Relaxed structures from a DFT study of the gas-phase reaction CoCp(CO) + Si(OH)2(OSiH3)2 → CoH(OSi(OH)(OSiH3)2)Cp(CO); second reactant: a molecular model of a geminal silanol, surface modeled: silica

They can include metastable forms and fragments. Learned potentials proposed many of the starting structures.

A free molecule (6 C, 1 Co, 13 H, 5 O and 3 Si atoms, singlet), relaxed in ωB97X-D3(BJ):
28
pbc="F F F"
Co 1.099 0.865 0.187
C -0.221 2.526 0.266
H -1.022 2.664 -0.459
C 1.098 2.996 0.164
H 1.503 3.619 -0.633
C 1.846 2.445 1.27
H 2.903 2.613 1.475
C 0.949 1.692 2.08
H 1.205 1.152 2.99
C -0.318 1.694 1.436
H -1.212 1.165 1.762
C 2.517 0.425 -0.808
O 3.403 0.089 -1.429
H 1.459 -0.335 0.898
O 0.045 -0.16 -0.986
Si -1.417 -0.684 -0.658
O -2.514 0.549 -0.673
H -3.437 0.283 -0.624
O -1.557 -1.396 0.819
Si -0.573 -2.313 1.744
H 0.566 -2.859 0.96
H -1.356 -3.439 2.315
H -0.036 -1.501 2.871
O -1.855 -1.799 -1.777
Si -0.962 -2.418 -3.008
H -0.575 -1.365 -3.982
H 0.265 -3.083 -2.497
H -1.801 -3.429 -3.702

The reactants' complex (6 C, 1 Co, 13 H, 5 O and 3 Si atoms, triplet), relaxed in ωB97X-D3(BJ):
28
pbc="F F F"
Co -0.956 -0.861 0.313
C 0.258 -2.261 1.612
H 0.959 -1.949 2.386
C -1.122 -2.559 1.801
H -1.668 -2.493 2.743
C -1.671 -2.93 0.544
H -2.702 -3.231 0.361
C -0.621 -2.888 -0.426
H -0.708 -3.181 -1.474
C 0.569 -2.469 0.238
H 1.552 -2.346 -0.218
C -1.339 0.571 1.354
O -1.561 1.376 2.138
O 1.177 1.571 -3.04
H 2.049 1.954 -3.173
Si 0.698 1.279 -1.509
O -0.468 0.114 -1.647
H -0.288 -0.59 -2.279
O 1.964 0.796 -0.635
Si 2.524 0.778 0.916
H 3.688 1.698 0.983
H 2.971 -0.595 1.244
H 1.484 1.23 1.867
O 0.003 2.542 -0.788
Si -1.394 3.415 -0.821
H -1.418 4.277 0.382
H -2.562 2.5 -0.823
H -1.42 4.253 -2.047
